Relaxed structures from a DFT study of the gas-phase ligand exchange Al(CH3CH(CH3)O)(CH3)2 + SiH3N(CH3)2 → Al(N(CH3)2)(CH3)2 + SiH3OCH(CH3)2

They can include metastable forms and fragments. Learned potentials proposed many of the starting structures.

A free molecule (1 Al, 4 C, 12 H and 1 N atoms, singlet), relaxed in ωB97X-D3(BJ):
18
pbc="F F F"
Al -0.482 -0.401 -0.587
C -2.106 0.499 -1.199
H -2.8 0.696 -0.364
H -2.654 -0.095 -1.948
H -1.88 1.478 -1.656
C 0.12 -2.152 -1.214
H 0.182 -2.88 -0.386
H 1.129 -2.099 -1.661
H -0.555 -2.576 -1.975
C 0.198 1.732 1.184
H -0.737 2.121 0.752
H 0.066 1.688 2.284
H 0.996 2.473 0.981
N 0.518 0.432 0.629
C 1.745 -0.114 1.176
H 1.683 -0.242 2.275
H 2.614 0.543 0.973
H 1.962 -1.101 0.737

The reactants' complex (1 Al, 7 C, 22 H, 1 N, 1 O and 1 Si atoms, singlet), relaxed in ωB97X-D3(BJ):
33
pbc="F F F"
Al 0.153 -0.043 -0.994
C 0.309 -1.805 -1.844
H 1.117 -1.837 -2.596
H -0.621 -2.074 -2.374
H 0.506 -2.611 -1.116
C -0.298 1.522 -2.088
H -0.445 2.443 -1.5
H -1.233 1.346 -2.649
H 0.478 1.735 -2.845
C -2.729 1.016 1.075
H -2.825 1.377 0.038
H -3.74 0.888 1.493
H -2.203 1.785 1.66
C -1.954 -0.296 1.107
H -1.856 -0.627 2.158
C -2.628 -1.403 0.305
H -2.024 -2.322 0.33
H -2.747 -1.098 -0.749
H -3.628 -1.627 0.708
O -0.639 -0.077 0.623
C 2.933 -0.497 -0.189
H 2.701 -1.569 -0.246
H 3.726 -0.346 0.56
H 3.3 -0.167 -1.174
N 1.721 0.257 0.171
C 2.039 1.693 0.311
H 1.125 2.255 0.549
H 2.452 2.085 -0.632
H 2.776 1.85 1.117
Si 0.98 -0.328 1.776
H 0.63 -1.771 1.839
H 0.288 0.602 2.711
H 2.335 -0.358 2.466
